Relaxed structures from a DFT study of GaMe3 adsorbed on bare rutile TiO2(110)

They can include metastable forms and reference structures, such as a clean host or a free molecule. Learned potentials proposed many of the starting structures, and made any amorphous part.

A slab (C3GaH21O78Ti36), relaxed in r2SCAN+rVV10 with the first 54 atoms held:
139
Lattice="10.9719 0 0 3.3121 10.4601 0 0 0 31" pbc="T T F"
H 0.693 0.504 5
H 3.074 2.247 5
H 5.455 3.991 5
H 7.835 5.734 5
H 10.216 7.477 5
H 12.597 9.221 5
H 6.201 1.511 5.433
O 2.484 1.582 5.391
O 4.865 3.325 5.391
H 8.581 3.255 5.433
H 10.962 4.998 5.433
O 7.245 5.068 5.391
H 2.371 6.741 5.433
O 9.626 6.812 5.391
H 4.751 8.485 5.433
O 12.007 8.555 5.391
H 7.132 10.228 5.433
O 3.415 10.299 5.391
O 6.676 0.872 6.001
O 9.057 2.615 6.001
O 11.438 4.358 6.001
O 2.846 6.102 6.001
O 5.227 7.845 6.001
O 7.608 9.588 6.001
Ti 0 0 7.27
Ti 5.486 0 7.27
O 9.032 0.152 7.27
O 4.321 1.591 7.27
Ti 2.381 1.743 7.27
Ti 7.867 1.743 7.27
O 11.413 1.895 7.27
O 6.701 3.335 7.27
Ti 4.761 3.487 7.27
Ti 10.247 3.487 7.27
O 2.821 3.639 7.27
O 9.082 5.078 7.27
Ti 1.656 5.23 7.27
Ti 7.142 5.23 7.27
O 5.202 5.382 7.27
O 11.463 6.821 7.27
Ti 4.037 6.973 7.27
Ti 9.523 6.973 7.27
O 7.583 7.125 7.27
O 2.871 8.565 7.27
Ti 6.417 8.717 7.27
Ti 11.903 8.717 7.27
O 9.963 8.869 7.27
O 5.252 10.308 7.27
O 6.676 0.872 8.538
O 9.057 2.615 8.538
O 11.438 4.358 8.538
O 2.846 6.102 8.538
O 5.227 7.845 8.538
O 7.608 9.588 8.538
O 2.397 1.715 9.327
O 4.773 3.455 9.305
O 7.168 5.211 9.299
O 9.548 6.954 9.299
O 11.945 8.707 9.305
O 3.348 10.447 9.327
Ti 5.98 4.313 10.444
Ti 10.764 7.816 10.444
O 8.648 0.691 10.54
Ti 1.232 0.832 10.538
O 11.024 2.436 10.538
Ti 3.587 2.563 10.486
O 2.434 4.175 10.54
O 4.816 5.916 10.528
Ti 8.374 6.062 10.462
O 7.2 7.659 10.531
O 9.581 9.405 10.528
Ti 13.155 9.569 10.487
O 4.74 1.023 10.579
O 7.123 2.768 10.56
O 9.503 4.514 10.559
O 11.886 6.255 10.56
O 3.297 8.001 10.579
O 5.676 9.739 10.586
Ti 6.708 0.838 10.674
Ti 9.092 2.578 10.666
Ti 11.473 4.321 10.665
Ti 2.879 6.069 10.674
Ti 5.264 7.805 10.678
Ti 7.644 9.549 10.677
O 4.783 3.492 11.829
O 7.156 5.222 11.834
O 9.539 6.967 11.834
O 11.904 8.707 11.829
O 0.006 0.013 11.895
O 2.379 1.751 11.895
O 6.719 0.829 12.517
O 9.102 2.583 12.516
O 11.464 4.314 12.516
O 2.884 6.056 12.517
O 5.277 7.784 12.519
O 7.66 9.529 12.519
Ti 4.795 3.461 13.617
Ti 7.164 5.206 13.624
Ti 9.55 6.954 13.624
Ti 11.93 8.686 13.617
Ti 2.44 1.708 13.736
Ti 3.34 10.402 13.736
O 9.072 0.069 13.949
O 4.358 1.604 13.876
O 6.709 3.35 13.932
O 2.9 3.584 13.949
O 9.079 5.095 13.944
O 11.457 6.827 13.932
O 2.86 8.542 13.876
O 5.264 10.303 13.878
Ti 7.895 1.712 13.994
Ti 10.251 3.494 13.965
Ti 1.69 5.202 13.994
O 5.268 5.315 13.973
Ti 4.074 6.926 13.992
O 7.643 7.056 13.977
Ti 6.454 8.679 13.992
O 10.019 8.794 13.973
Ti 8.845 10.418 13.992
O 11.468 1.832 14.111
O 9.078 2.597 15.047
O 11.459 4.342 15.047
O 6.701 0.85 15.065
O 2.871 6.08 15.065
O 5.239 7.834 15.059
O 7.626 9.582 15.059
H 3.338 1.038 15.934
H 3.707 9.345 15.934
Ga 0.667 1.601 16.408
H 3.046 2.739 16.437
H 13.146 10.138 16.438
C 2.66 1.719 16.451
C 3.262 10.197 16.452
H 2.744 1.377 17.491
H 9.667 2.808 17.516
H 11.111 3.842 17.53
H 3.564 10.013 17.492
C 10.748 2.823 17.641
H 10.986 2.477 18.652

A slab (C3GaH21O78Ti36), relaxed in r2SCAN+rVV10 with the first 54 atoms held:
139
Lattice="10.9719 0 0 3.3121 10.4601 0 0 0 31" pbc="T T F"
H 0.693 0.504 5
H 3.074 2.247 5
H 5.455 3.991 5
H 7.835 5.734 5
H 10.216 7.477 5
H 12.597 9.221 5
H 6.201 1.511 5.433
O 2.484 1.582 5.391
O 4.865 3.325 5.391
H 8.581 3.255 5.433
H 10.962 4.998 5.433
O 7.245 5.068 5.391
H 2.371 6.741 5.433
O 9.626 6.812 5.391
H 4.751 8.485 5.433
O 12.007 8.555 5.391
H 7.132 10.228 5.433
O 3.415 10.299 5.391
O 6.676 0.872 6.001
O 9.057 2.615 6.001
O 11.438 4.358 6.001
O 2.846 6.102 6.001
O 5.227 7.845 6.001
O 7.608 9.588 6.001
Ti 0 0 7.27
Ti 5.486 0 7.27
O 9.032 0.152 7.27
O 4.321 1.591 7.27
Ti 2.381 1.743 7.27
Ti 7.867 1.743 7.27
O 11.413 1.895 7.27
O 6.701 3.335 7.27
Ti 4.761 3.487 7.27
Ti 10.247 3.487 7.27
O 2.821 3.639 7.27
O 9.082 5.078 7.27
Ti 1.656 5.23 7.27
Ti 7.142 5.23 7.27
O 5.202 5.382 7.27
O 11.463 6.821 7.27
Ti 4.037 6.973 7.27
Ti 9.523 6.973 7.27
O 7.583 7.125 7.27
O 2.871 8.565 7.27
Ti 6.417 8.717 7.27
Ti 11.903 8.717 7.27
O 9.963 8.869 7.27
O 5.252 10.308 7.27
O 6.676 0.872 8.538
O 9.057 2.615 8.538
O 11.438 4.358 8.538
O 2.846 6.102 8.538
O 5.227 7.845 8.538
O 7.608 9.588 8.538
O 2.399 1.734 9.306
O 4.78 3.48 9.308
O 7.158 5.223 9.309
O 9.539 6.968 9.308
O 11.92 8.711 9.309
O 3.328 10.451 9.308
Ti 1.225 0.841 10.471
Ti 3.607 2.585 10.471
Ti 5.987 4.322 10.475
O 9.496 4.519 10.548
Ti 8.367 6.069 10.468
O 11.881 6.266 10.548
Ti 10.75 7.815 10.468
Ti 13.134 9.556 10.475
O 8.642 0.696 10.556
O 4.741 1.032 10.558
O 11.025 2.44 10.562
O 7.121 2.775 10.555
O 2.429 4.181 10.562
O 4.811 5.925 10.556
O 7.191 7.669 10.556
O 3.288 8.004 10.555
O 9.573 9.413 10.556
O 5.669 9.746 10.558
Ti 6.703 0.842 10.683
Ti 9.085 2.586 10.675
Ti 11.46 4.338 10.685
Ti 2.875 6.073 10.675
Ti 5.256 7.817 10.684
Ti 7.633 9.562 10.686
O 2.406 1.723 11.833
O 4.788 3.478 11.847
O 7.16 5.224 11.85
O 9.537 6.967 11.847
O 11.916 8.707 11.85
O 3.325 10.441 11.847
O 6.694 0.867 12.529
O 9.067 2.62 12.522
O 11.42 4.393 12.522
O 2.848 6.101 12.523
O 5.236 7.834 12.53
O 7.625 9.575 12.529
Ti 2.385 1.75 13.63
Ti 7.151 5.224 13.647
Ti 9.529 6.977 13.644
Ti 11.918 8.715 13.647
Ti 0.015 0.004 13.652
Ti 4.765 3.482 13.652
O 4.301 1.628 13.941
O 11.442 1.863 13.853
O 2.855 3.61 13.853
O 5.235 10.346 13.941
O 9.067 0.107 13.958
Ti 7.866 1.736 14.006
O 6.689 3.374 13.961
Ti 10.239 3.481 13.986
O 9.075 5.117 13.981
Ti 1.677 5.246 13.985
O 5.246 5.343 13.959
O 11.438 6.848 13.981
Ti 4.056 6.982 14.007
O 7.623 7.081 13.966
O 2.849 8.597 13.962
Ti 6.43 8.719 14.014
O 10.005 8.825 13.965
Ti 8.805 10.459 14.014
O 6.684 0.873 15.075
O 9.072 2.619 15.06
O 11.528 4.247 15.091
O 2.85 6.096 15.06
O 5.235 7.847 15.075
O 7.614 9.592 15.078
H 1.26 0.707 16.318
H 3.713 2.5 16.321
H 10.555 1.35 16.411
H 3.608 4.293 16.41
C 0.584 1.386 16.846
C 3.27 3.351 16.847
Ga 1.282 3.251 16.989
H 0.506 1.001 17.868
H 3.66 3.311 17.87
H 10.228 4.519 17.907
H 11.663 5.563 17.914
C 11.301 4.551 18.104
H 11.453 4.335 19.165

A slab (C3GaH21O78Ti36), relaxed in r2SCAN+rVV10 with the first 54 atoms held:
139
Lattice="10.9719 0 0 3.3121 10.4601 0 0 0 31" pbc="T T F"
H 0.693 0.504 5
H 3.074 2.247 5
H 5.455 3.991 5
H 7.835 5.734 5
H 10.216 7.477 5
H 12.597 9.221 5
H 6.201 1.511 5.433
O 2.484 1.582 5.391
O 4.865 3.325 5.391
H 8.581 3.255 5.433
H 10.962 4.998 5.433
O 7.245 5.068 5.391
H 2.371 6.741 5.433
O 9.626 6.812 5.391
H 4.751 8.485 5.433
O 12.007 8.555 5.391
H 7.132 10.228 5.433
O 3.415 10.299 5.391
O 6.676 0.872 6.001
O 9.057 2.615 6.001
O 11.438 4.358 6.001
O 2.846 6.102 6.001
O 5.227 7.845 6.001
O 7.608 9.588 6.001
Ti 0 0 7.27
Ti 5.486 0 7.27
O 9.032 0.152 7.27
O 4.321 1.591 7.27
Ti 2.381 1.743 7.27
Ti 7.867 1.743 7.27
O 11.413 1.895 7.27
O 6.701 3.335 7.27
Ti 4.761 3.487 7.27
Ti 10.247 3.487 7.27
O 2.821 3.639 7.27
O 9.082 5.078 7.27
Ti 1.656 5.23 7.27
Ti 7.142 5.23 7.27
O 5.202 5.382 7.27
O 11.463 6.821 7.27
Ti 4.037 6.973 7.27
Ti 9.523 6.973 7.27
O 7.583 7.125 7.27
O 2.871 8.565 7.27
Ti 6.417 8.717 7.27
Ti 11.903 8.717 7.27
O 9.963 8.869 7.27
O 5.252 10.308 7.27
O 6.676 0.872 8.538
O 9.057 2.615 8.538
O 11.438 4.358 8.538
O 2.846 6.102 8.538
O 5.227 7.845 8.538
O 7.608 9.588 8.538
O 2.401 1.731 9.316
O 4.775 3.467 9.309
O 7.165 5.216 9.305
O 9.545 6.957 9.308
O 11.923 8.701 9.303
O 3.342 10.452 9.308
O 8.643 0.693 10.543
Ti 1.239 0.842 10.491
Ti 3.602 2.57 10.493
Ti 5.983 4.318 10.456
O 4.813 5.922 10.543
Ti 8.369 6.063 10.47
O 7.195 7.664 10.543
Ti 10.751 7.81 10.469
O 9.577 9.407 10.542
Ti 13.139 9.554 10.453
O 4.739 1.027 10.57
O 11.024 2.438 10.556
O 7.12 2.771 10.56
O 2.432 4.181 10.555
O 9.501 4.515 10.564
O 11.883 6.259 10.564
O 3.292 8.003 10.56
O 5.673 9.746 10.572
Ti 6.712 0.84 10.671
Ti 9.09 2.585 10.679
Ti 11.471 4.328 10.687
Ti 2.878 6.07 10.68
Ti 5.262 7.812 10.673
Ti 7.643 9.555 10.691
O 4.781 3.491 11.838
O 7.156 5.225 11.844
O 9.537 6.968 11.846
O 11.916 8.711 11.842
O 3.312 10.452 11.833
O 2.395 1.74 11.872
O 6.699 0.841 12.52
O 9.072 2.595 12.525
O 11.457 4.345 12.531
O 2.873 6.087 12.527
O 5.263 7.815 12.521
O 7.648 9.548 12.53
Ti 4.777 3.479 13.632
Ti 7.16 5.215 13.64
Ti 9.546 6.955 13.643
Ti 11.923 8.704 13.637
Ti 3.325 10.449 13.626
Ti 2.406 1.71 13.706
O 4.337 1.619 13.908
O 11.45 1.833 13.937
O 2.857 8.586 13.947
O 5.235 10.307 13.885
O 9.075 0.094 13.959
Ti 7.898 1.74 13.999
O 6.696 3.363 13.952
Ti 10.273 3.471 14.013
O 2.881 3.591 13.95
O 9.074 5.103 13.957
Ti 1.675 5.209 14.014
O 5.256 5.333 13.966
O 11.453 6.845 13.957
Ti 4.043 6.951 14.002
O 7.636 7.075 13.98
Ti 6.424 8.68 13.992
O 10.006 8.81 13.979
Ti 8.841 10.454 13.993
O 6.697 0.857 15.053
O 9.078 2.599 15.072
O 11.463 4.335 15.077
O 2.865 6.088 15.074
O 5.24 7.844 15.057
O 7.588 9.627 15.104
H 2.901 2.007 15.945
H 1.516 0.873 16.22
C 2.454 1.259 16.619
Ga 7.069 10.288 17.137
H 5.788 1.43 17.438
H 2.184 1.853 17.498
H 6.922 7.755 17.524
H 5.298 8.439 17.599
H 9.603 10.211 17.624
C 5.485 0.459 17.829
C 6.339 8.613 17.866
H 5.395 0.545 18.916
H 6.416 8.643 18.956

A slab (C3GaH21O78Ti36), relaxed in r2SCAN+rVV10 with the first 54 atoms held:
139
Lattice="10.9719 0 0 3.3121 10.4601 0 0 0 31" pbc="T T F"
H 0.693 0.504 5
H 3.074 2.247 5
H 5.455 3.991 5
H 7.835 5.734 5
H 10.216 7.477 5
H 12.597 9.221 5
H 6.201 1.511 5.433
O 2.484 1.582 5.391
O 4.865 3.325 5.391
H 8.581 3.255 5.433
H 10.962 4.998 5.433
O 7.245 5.068 5.391
H 2.371 6.741 5.433
O 9.626 6.812 5.391
H 4.751 8.485 5.433
O 12.007 8.555 5.391
H 7.132 10.228 5.433
O 3.415 10.299 5.391
O 6.676 0.872 6.001
O 9.057 2.615 6.001
O 11.438 4.358 6.001
O 2.846 6.102 6.001
O 5.227 7.845 6.001
O 7.608 9.588 6.001
Ti 0 0 7.27
Ti 5.486 0 7.27
O 9.032 0.152 7.27
O 4.321 1.591 7.27
Ti 2.381 1.743 7.27
Ti 7.867 1.743 7.27
O 11.413 1.895 7.27
O 6.701 3.335 7.27
Ti 4.761 3.487 7.27
Ti 10.247 3.487 7.27
O 2.821 3.639 7.27
O 9.082 5.078 7.27
Ti 1.656 5.23 7.27
Ti 7.142 5.23 7.27
O 5.202 5.382 7.27
O 11.463 6.821 7.27
Ti 4.037 6.973 7.27
Ti 9.523 6.973 7.27
O 7.583 7.125 7.27
O 2.871 8.565 7.27
Ti 6.417 8.717 7.27
Ti 11.903 8.717 7.27
O 9.963 8.869 7.27
O 5.252 10.308 7.27
O 6.676 0.872 8.538
O 9.057 2.615 8.538
O 11.438 4.358 8.538
O 2.846 6.102 8.538
O 5.227 7.845 8.538
O 7.608 9.588 8.538
O 2.406 1.726 9.308
O 4.784 3.47 9.308
O 7.166 5.214 9.306
O 9.547 6.958 9.308
O 11.927 8.699 9.309
O 3.337 10.442 9.307
O 8.644 0.687 10.537
Ti 1.233 0.833 10.468
O 11.03 2.433 10.537
Ti 3.616 2.577 10.475
O 2.433 4.177 10.544
Ti 5.994 4.317 10.471
O 4.813 5.921 10.548
Ti 8.375 6.062 10.472
O 7.196 7.667 10.548
Ti 10.752 7.803 10.476
O 9.577 9.409 10.545
Ti 13.134 9.547 10.468
O 4.743 1.028 10.567
O 7.125 2.772 10.572
O 9.501 4.512 10.572
O 11.883 6.256 10.567
O 3.292 7.999 10.566
O 5.675 9.744 10.566
Ti 6.711 0.834 10.675
Ti 9.095 2.574 10.685
Ti 11.473 4.322 10.674
Ti 2.881 6.066 10.683
Ti 5.261 7.809 10.686
Ti 7.641 9.552 10.683
O 2.392 1.735 11.85
O 4.764 3.481 11.846
O 7.146 5.238 11.832
O 9.54 6.979 11.847
O 11.921 8.713 11.85
O 3.328 10.452 11.847
O 6.714 0.839 12.523
O 9.114 2.548 12.523
O 11.467 4.32 12.523
O 2.869 6.073 12.529
O 5.25 7.825 12.529
O 7.639 9.566 12.53
Ti 2.406 1.727 13.647
Ti 7.172 5.201 13.63
Ti 11.922 8.697 13.647
Ti 3.34 10.435 13.643
Ti 4.791 3.47 13.651
Ti 9.542 6.947 13.653
O 6.703 3.34 13.848
O 9.088 5.086 13.847
O 5.258 5.321 13.947
O 7.636 7.062 13.947
O 9.092 0.101 13.988
O 4.313 1.605 13.951
Ti 7.882 1.707 13.987
O 11.456 1.831 13.988
Ti 10.292 3.47 13.985
O 2.87 3.575 13.968
Ti 1.693 5.214 14.007
O 11.464 6.842 13.951
Ti 4.066 6.952 14.014
O 2.866 8.584 13.958
Ti 6.442 8.691 14.014
O 10.022 8.812 13.969
O 5.247 10.327 13.958
Ti 8.815 10.43 14.007
O 6.706 0.857 15.061
O 9.001 2.706 15.092
O 11.457 4.332 15.06
O 2.873 6.079 15.075
O 5.255 7.82 15.078
O 7.633 9.565 15.075
H 5.85 4.459 16.323
H 8.302 6.259 16.313
H 5.962 2.667 16.421
H 9.979 5.615 16.396
C 8.982 5.582 16.839
C 6.297 3.612 16.853
Ga 8.284 3.717 16.992
H 8.886 1.409 17.919
H 10.317 2.458 17.905
H 5.908 3.656 17.876
H 9.068 5.97 17.859
C 9.245 2.423 18.107
H 9.097 2.639 19.168

A slab (C3GaH21O78Ti36), relaxed in r2SCAN+rVV10 with the first 54 atoms held:
139
Lattice="10.9719 0 0 3.3121 10.4601 0 0 0 31" pbc="T T F"
H 0.693 0.504 5
H 3.074 2.247 5
H 5.455 3.991 5
H 7.835 5.734 5
H 10.216 7.477 5
H 12.597 9.221 5
H 6.201 1.511 5.433
O 2.484 1.582 5.391
O 4.865 3.325 5.391
H 8.581 3.255 5.433
H 10.962 4.998 5.433
O 7.245 5.068 5.391
H 2.371 6.741 5.433
O 9.626 6.812 5.391
H 4.751 8.485 5.433
O 12.007 8.555 5.391
H 7.132 10.228 5.433
O 3.415 10.299 5.391
O 6.676 0.872 6.001
O 9.057 2.615 6.001
O 11.438 4.358 6.001
O 2.846 6.102 6.001
O 5.227 7.845 6.001
O 7.608 9.588 6.001
Ti 0 0 7.27
Ti 5.486 0 7.27
O 9.032 0.152 7.27
O 4.321 1.591 7.27
Ti 2.381 1.743 7.27
Ti 7.867 1.743 7.27
O 11.413 1.895 7.27
O 6.701 3.335 7.27
Ti 4.761 3.487 7.27
Ti 10.247 3.487 7.27
O 2.821 3.639 7.27
O 9.082 5.078 7.27
Ti 1.656 5.23 7.27
Ti 7.142 5.23 7.27
O 5.202 5.382 7.27
O 11.463 6.821 7.27
Ti 4.037 6.973 7.27
Ti 9.523 6.973 7.27
O 7.583 7.125 7.27
O 2.871 8.565 7.27
Ti 6.417 8.717 7.27
Ti 11.903 8.717 7.27
O 9.963 8.869 7.27
O 5.252 10.308 7.27
O 6.676 0.872 8.538
O 9.057 2.615 8.538
O 11.438 4.358 8.538
O 2.846 6.102 8.538
O 5.227 7.845 8.538
O 7.608 9.588 8.538
O 2.401 1.733 9.312
O 4.78 3.471 9.312
O 7.167 5.216 9.312
O 9.545 6.955 9.312
O 11.926 8.701 9.312
O 3.332 10.447 9.311
Ti 1.209 0.864 10.473
Ti 3.583 2.616 10.472
Ti 5.974 4.342 10.468
O 4.814 5.932 10.544
Ti 8.35 6.094 10.477
Ti 5.226 7.825 10.527
Ti 10.737 7.828 10.467
O 9.566 9.411 10.549
Ti 7.633 9.586 10.522
Ti 13.105 9.588 10.47
O 8.632 0.697 10.565
O 4.736 1.019 10.564
O 11.014 2.441 10.556
Ti 9.076 2.608 10.571
O 7.123 2.763 10.576
O 2.432 4.192 10.577
O 9.503 4.504 10.576
O 11.893 6.254 10.589
O 7.192 7.674 10.556
O 3.3 8.001 10.561
O 5.679 9.742 10.57
Ti 6.685 0.861 10.702
Ti 11.453 4.348 10.68
Ti 2.861 6.093 10.692
O 2.388 1.752 11.857
O 4.777 3.481 11.862
O 7.155 5.213 11.855
O 9.551 6.96 11.858
O 11.918 8.709 11.861
O 3.316 10.458 11.857
O 5.214 7.806 12.523
O 7.665 9.592 12.547
O 6.656 0.842 12.589
O 9.078 2.59 12.554
O 11.457 4.338 12.579
O 2.9 6.109 12.594
Ti 2.392 1.744 13.643
Ti 4.79 3.462 13.649
Ti 7.157 5.223 13.642
Ti 9.544 6.954 13.644
Ti 6.372 8.671 13.643
Ti 11.923 8.703 13.646
Ti 3.327 10.447 13.642
Ti 7.972 1.795 13.861
O 7.616 7.094 13.88
O 5.257 10.315 13.88
O 9.06 0.103 13.979
O 4.312 1.599 13.995
O 11.466 1.833 14.03
O 6.695 3.34 13.96
Ti 10.285 3.49 14.04
O 2.874 3.593 13.992
O 9.066 5.111 14.014
Ti 1.669 5.21 14.025
O 5.258 5.331 14.02
O 11.461 6.846 13.986
O 2.871 8.595 14.011
O 10 8.822 14.017
Ti 8.725 10.378 13.97
Ti 4.026 6.933 14.058
O 9.051 2.584 15.077
O 11.462 4.351 15.118
O 2.875 6.097 15.133
O 5.345 7.895 15.085
O 7.574 9.529 15.11
O 6.693 0.834 15.169
H 10.91 9.901 16.408
C 7.067 0.4 16.463
Ga 6.5 8.614 16.533
H 1.651 0.172 16.693
H 7.207 6.185 16.828
H 8.629 7.24 16.812
H 7.726 1.141 16.918
H 6.174 0.266 17.079
C 7.605 7.139 17.181
C 5.481 10.013 17.427
H 2.821 0.199 18.017
H 4.737 9.581 18.099
H 7.644 7.103 18.27

A slab (C3GaH21O78Ti36), relaxed in r2SCAN+rVV10 with the first 54 atoms held:
139
Lattice="10.9719 0 0 3.3121 10.4601 0 0 0 31" pbc="T T F"
H 0.693 0.504 5
H 3.074 2.247 5
H 5.455 3.991 5
H 7.835 5.734 5
H 10.216 7.477 5
H 12.597 9.221 5
H 6.201 1.511 5.433
O 2.484 1.582 5.391
O 4.865 3.325 5.391
H 8.581 3.255 5.433
H 10.962 4.998 5.433
O 7.245 5.068 5.391
H 2.371 6.741 5.433
O 9.626 6.812 5.391
H 4.751 8.485 5.433
O 12.007 8.555 5.391
H 7.132 10.228 5.433
O 3.415 10.299 5.391
O 6.676 0.872 6.001
O 9.057 2.615 6.001
O 11.438 4.358 6.001
O 2.846 6.102 6.001
O 5.227 7.845 6.001
O 7.608 9.588 6.001
Ti 0 0 7.27
Ti 5.486 0 7.27
O 9.032 0.152 7.27
O 4.321 1.591 7.27
Ti 2.381 1.743 7.27
Ti 7.867 1.743 7.27
O 11.413 1.895 7.27
O 6.701 3.335 7.27
Ti 4.761 3.487 7.27
Ti 10.247 3.487 7.27
O 2.821 3.639 7.27
O 9.082 5.078 7.27
Ti 1.656 5.23 7.27
Ti 7.142 5.23 7.27
O 5.202 5.382 7.27
O 11.463 6.821 7.27
Ti 4.037 6.973 7.27
Ti 9.523 6.973 7.27
O 7.583 7.125 7.27
O 2.871 8.565 7.27
Ti 6.417 8.717 7.27
Ti 11.903 8.717 7.27
O 9.963 8.869 7.27
O 5.252 10.308 7.27
O 6.676 0.872 8.538
O 9.057 2.615 8.538
O 11.438 4.358 8.538
O 2.846 6.102 8.538
O 5.227 7.845 8.538
O 7.608 9.588 8.538
O 2.403 1.727 9.311
O 4.784 3.47 9.31
O 7.162 5.216 9.31
O 9.544 6.962 9.311
O 11.921 8.703 9.31
O 3.335 10.445 9.31
Ti 1.205 0.871 10.468
Ti 3.594 2.598 10.471
O 2.43 4.186 10.541
Ti 5.969 4.35 10.471
Ti 8.355 6.088 10.467
Ti 5.255 7.847 10.539
Ti 10.724 7.843 10.473
Ti 13.11 9.58 10.467
O 8.638 0.7 10.555
Ti 6.688 0.859 10.586
O 4.745 1.019 10.58
O 11.024 2.447 10.557
O 7.123 2.764 10.57
Ti 11.455 4.349 10.605
O 9.514 4.515 10.568
O 4.807 5.928 10.557
Ti 2.851 6.085 10.558
O 11.887 6.254 10.56
O 7.185 7.67 10.551
O 3.293 7.995 10.57
O 9.567 9.416 10.564
O 5.673 9.737 10.567
Ti 9.067 2.605 10.661
Ti 7.62 9.576 10.71
O 0.011 0.006 11.85
O 2.396 1.735 11.863
O 4.773 3.469 11.854
O 7.169 5.217 11.851
O 9.534 6.969 11.863
O 11.908 8.715 11.855
O 2.831 6.058 12.545
O 5.277 7.851 12.535
O 6.704 0.851 12.558
O 9.075 2.615 12.565
O 11.477 4.346 12.569
O 7.611 9.557 12.594
Ti 4.776 3.477 13.64
Ti 7.169 5.204 13.636
Ti 4.064 6.971 13.633
Ti 11.918 8.701 13.64
Ti 3.327 10.454 13.634
Ti 2.404 1.724 13.651
Ti 9.537 6.965 13.651
Ti 7.801 1.668 13.887
Ti 10.351 3.536 13.869
O 5.239 5.344 13.886
O 2.872 8.574 13.883
O 9.083 0.099 14.013
O 4.311 1.604 13.982
O 11.454 1.856 13.98
O 6.693 3.358 13.99
O 2.874 3.593 14.011
O 9.086 5.091 13.963
O 11.464 6.848 13.999
O 7.622 7.062 14.014
O 10 8.817 13.992
O 5.232 10.325 14.005
Ti 8.79 10.428 14.035
Ti 1.706 5.238 14.082
Ti 6.427 8.691 14.07
O 6.706 0.867 15.081
O 9.093 2.588 15.132
O 11.454 4.345 15.096
O 2.95 6.145 15.112
O 5.16 7.764 15.094
O 7.604 9.559 15.135
H 10.102 1.299 16.401
C 9.413 2.152 16.441
Ga 4.117 6.891 16.542
H 13.537 8.895 16.665
H 4.814 4.459 16.846
H 6.235 5.518 16.843
H 8.501 1.842 16.955
H 9.898 2.964 16.987
C 5.21 5.412 17.204
C 3.099 8.307 17.413
H 3.764 8.974 17.966
H 13.34 7.898 18.113
H 5.239 5.376 18.294

A slab (C3GaH21O78Ti36), relaxed in r2SCAN+rVV10 with the first 54 atoms held:
139
Lattice="10.9719 0 0 3.3121 10.4601 0 0 0 31" pbc="T T F"
H 0.693 0.504 5
H 3.074 2.247 5
H 5.455 3.991 5
H 7.835 5.734 5
H 10.216 7.477 5
H 12.597 9.221 5
H 6.201 1.511 5.433
O 2.484 1.582 5.391
O 4.865 3.325 5.391
H 8.581 3.255 5.433
H 10.962 4.998 5.433
O 7.245 5.068 5.391
H 2.371 6.741 5.433
O 9.626 6.812 5.391
H 4.751 8.485 5.433
O 12.007 8.555 5.391
H 7.132 10.228 5.433
O 3.415 10.299 5.391
O 6.676 0.872 6.001
O 9.057 2.615 6.001
O 11.438 4.358 6.001
O 2.846 6.102 6.001
O 5.227 7.845 6.001
O 7.608 9.588 6.001
Ti 0 0 7.27
Ti 5.486 0 7.27
O 9.032 0.152 7.27
O 4.321 1.591 7.27
Ti 2.381 1.743 7.27
Ti 7.867 1.743 7.27
O 11.413 1.895 7.27
O 6.701 3.335 7.27
Ti 4.761 3.487 7.27
Ti 10.247 3.487 7.27
O 2.821 3.639 7.27
O 9.082 5.078 7.27
Ti 1.656 5.23 7.27
Ti 7.142 5.23 7.27
O 5.202 5.382 7.27
O 11.463 6.821 7.27
Ti 4.037 6.973 7.27
Ti 9.523 6.973 7.27
O 7.583 7.125 7.27
O 2.871 8.565 7.27
Ti 6.417 8.717 7.27
Ti 11.903 8.717 7.27
O 9.963 8.869 7.27
O 5.252 10.308 7.27
O 6.676 0.872 8.538
O 9.057 2.615 8.538
O 11.438 4.358 8.538
O 2.846 6.102 8.538
O 5.227 7.845 8.538
O 7.608 9.588 8.538
O 2.402 1.729 9.311
O 4.782 3.472 9.31
O 7.161 5.218 9.31
O 9.542 6.963 9.31
O 11.92 8.705 9.31
O 3.333 10.447 9.31
Ti 1.204 0.872 10.468
Ti 3.594 2.599 10.473
O 2.429 4.186 10.537
Ti 5.97 4.349 10.47
Ti 8.355 6.088 10.468
O 7.186 7.67 10.547
Ti 5.254 7.847 10.538
Ti 10.723 7.844 10.473
Ti 13.109 9.582 10.468
O 8.638 0.7 10.55
Ti 6.688 0.86 10.587
O 4.743 1.022 10.583
O 11.024 2.447 10.56
O 7.121 2.766 10.563
Ti 11.456 4.351 10.608
O 9.512 4.517 10.571
O 4.807 5.928 10.559
Ti 2.852 6.086 10.558
O 11.884 6.256 10.554
O 3.291 7.998 10.572
O 9.566 9.416 10.567
O 5.671 9.74 10.561
Ti 9.068 2.606 10.664
Ti 7.619 9.576 10.711
O 0.01 0.008 11.846
O 4.772 3.471 11.85
O 7.168 5.218 11.847
O 11.906 8.715 11.85
O 2.395 1.736 11.859
O 9.534 6.971 11.858
O 2.832 6.061 12.541
O 5.274 7.851 12.53
O 6.703 0.854 12.553
O 9.074 2.616 12.559
O 11.476 4.349 12.565
O 7.609 9.558 12.59
Ti 4.773 3.477 13.64
Ti 7.168 5.207 13.636
Ti 4.064 6.973 13.636
Ti 11.915 8.701 13.639
Ti 3.328 10.456 13.633
Ti 2.403 1.727 13.651
Ti 9.537 6.967 13.65
Ti 7.8 1.67 13.886
Ti 10.351 3.538 13.873
O 5.238 5.346 13.886
O 2.872 8.576 13.88
O 9.082 0.103 14.01
O 4.312 1.604 13.982
O 11.449 1.859 13.979
O 6.694 3.359 13.988
O 2.873 3.598 14.011
O 9.085 5.09 13.961
O 11.466 6.848 13.998
O 7.618 7.065 14.013
O 9.998 8.822 13.991
O 5.231 10.324 14.004
Ti 8.79 10.43 14.036
Ti 1.707 5.241 14.08
Ti 6.426 8.693 14.069
O 6.706 0.869 15.08
O 9.092 2.591 15.131
O 11.454 4.347 15.094
O 2.948 6.149 15.112
O 5.158 7.767 15.093
O 7.603 9.561 15.134
H 10.094 1.29 16.394
C 9.414 2.15 16.438
Ga 4.107 6.904 16.543
H 13.493 8.883 16.651
H 4.8 4.475 16.863
H 6.223 5.532 16.865
H 8.502 1.846 16.955
H 9.908 2.957 16.983
C 5.195 5.429 17.22
C 3.093 8.332 17.399
H 3.767 9.03 17.899
H 13.37 7.94 18.142
H 5.216 5.398 18.31
